Relaxed surfaces of Fe4Si4Th3Ce (P4mm)

Miller indices refer to the conventional cell with roughly a = 5.8 Å, c = 6.8 Å. A slab's termination, or an adsorbate's site, needn't be the most stable one. Unless it was free, the lattice is the bulk crystal's, which may come from another functional.

A (001) slab (2 Ce, 8 Fe, 8 Si and 6 Th atoms, net moment 1.7 μB), relaxed in r2SCAN with the first 8 atoms held:
24
Lattice="5.7599 0 0 -0.0002 5.7599 0 0 0 26.7497" pbc="T T F"
Si 0 0 11.087
Si 2.88 2.88 11.103
Th 2.88 0 12.024
Th 0 2.88 12.024
Ce 0 0 14.726
Th 2.88 2.88 14.748
Si 2.88 0 15.66
Si 0 2.88 15.66
Ce 0 0 7.851
Th 2.88 2.88 7.885
Si 2.88 0 8.751
Si 0 2.88 8.751
Fe 1.443 1.444 9.914
Fe 4.315 1.445 9.913
Fe 1.445 4.315 9.913
Fe 4.316 4.316 9.914
Fe 1.443 1.443 16.866
Fe 4.316 1.443 16.871
Fe 1.443 4.316 16.871
Fe 4.317 4.317 16.866
Si 0 0 18.003
Si 2.88 2.88 18.018
Th 2.88 0 18.891
Th 0 2.88 18.891
